Relaxed structures: Fm-3m K2Se(111) on Pnma Sr2Ge(100)

2 cells of K2Se(111) on 1 of Sr2Ge(100), with [10-1] along [010]; the film is strained by +2.3% and −4.8% in the plane and +1.3% along its normal. The learned potential PET-MAD placed the film on the substrate, for up to three pairs of terminations. DFT then relaxed up to 6 Å on each side of the interface, with the rest of the substrate held and the rest of the film rigid, and the same atoms of each slab alone.

The interface (12 Ge, 20 K, 10 Se and 24 Sr atoms), relaxed in r2SCAN+rVV10:
66
Lattice="5.1402 0 0 0 9.5694 0 0 0 60.48" pbc="T T F"
Sr 1.286 7.729 7.743
Sr 1.284 3.782 8.226
Ge 3.856 5.863 8.973
Ge 1.287 0.982 9.447
Sr 3.858 8.996 10.097
Sr 3.861 3.115 11.074
Sr 1.289 6.472 11.436
Sr 1.285 0.746 12.601
Ge 3.855 8.595 13.302
Ge 1.285 3.81 13.359
Sr 3.855 5.537 14.126
Sr 3.855 1.677 15.207
Sr 1.285 7.893 15.509
Sr 1.285 4.032 16.59
Ge 1.285 0.974 17.414
Ge 3.855 5.759 17.357
Sr 3.855 8.817 18.181
Sr 3.855 3.108 19.263
Sr 1.285 6.461 19.564
Sr 1.285 0.753 20.646
Ge 3.855 8.595 21.412
Ge 1.285 3.81 21.47
Sr 3.855 5.537 22.236
Sr 3.855 1.677 23.318
Sr 1.285 7.893 23.619
Sr 1.285 4.032 24.701
Ge 1.285 0.974 25.525
Ge 3.855 5.759 25.467
Sr 3.855 8.809 26.267
Sr 3.855 3.14 27.428
Sr 1.283 6.454 27.738
Sr 1.286 0.728 28.681
Ge 3.857 8.62 29.456
Ge 1.282 3.788 29.679
Sr 3.851 5.607 30.522
Sr 3.857 1.563 31.404
K 1.292 8.013 31.76
K 1.269 4.243 32.997
Se 1.264 1.159 33.703
Se 3.836 5.939 33.763
K 3.833 2.706 35.036
K 1.256 7.694 34.983
K 1.255 1.081 37.13
K 3.824 5.883 37.087
Se 3.825 2.73 38.272
Se 1.254 7.515 38.272
K 1.253 4.362 39.41
K 3.823 9.146 39.41
K 3.824 2.691 41.599
K 1.254 7.476 41.599
Se 1.254 4.325 42.737
Se 3.825 9.109 42.737
K 1.253 1.172 43.875
K 3.823 5.957 43.875
K 1.254 4.286 46.064
K 3.824 9.071 46.064
Se 1.254 1.135 47.201
Se 3.825 5.92 47.201
K 3.823 2.767 48.339
K 1.253 7.551 48.339
K 1.261 1.08 50.504
K 3.831 5.864 50.504
Se 3.828 2.706 51.672
Se 1.258 7.49 51.672
K 1.255 4.324 52.791
K 3.825 9.109 52.791

The strained slab of Fm-3m K2Se(111) alone (20 K and 10 Se atoms), relaxed in r2SCAN+rVV10:
30
Lattice="5.1402 0 0 0 9.5694 0 0 0 33.6" pbc="T T F"
K 1.227 4.334 6.745
K 3.802 9.121 6.749
Se 1.228 1.156 7.885
Se 3.802 5.943 7.882
K 1.234 7.566 9.043
K 3.804 2.786 9.05
K 1.237 1.077 11.216
K 3.804 5.869 11.218
Se 3.806 2.716 12.337
Se 1.236 7.5 12.337
K 1.234 4.347 13.475
K 3.804 9.132 13.475
K 3.805 2.677 15.664
K 1.235 7.462 15.664
Se 1.236 4.311 16.801
Se 3.806 9.095 16.801
K 1.234 1.158 17.939
K 3.804 5.942 17.939
K 1.235 4.272 20.128
K 3.805 9.056 20.128
Se 1.236 1.121 21.266
Se 3.806 5.905 21.266
K 3.804 2.753 22.404
K 1.234 7.537 22.404
K 1.242 1.066 24.569
K 3.812 5.85 24.569
Se 3.809 2.691 25.737
Se 1.239 7.476 25.737
K 1.236 4.31 26.855
K 3.806 9.095 26.855
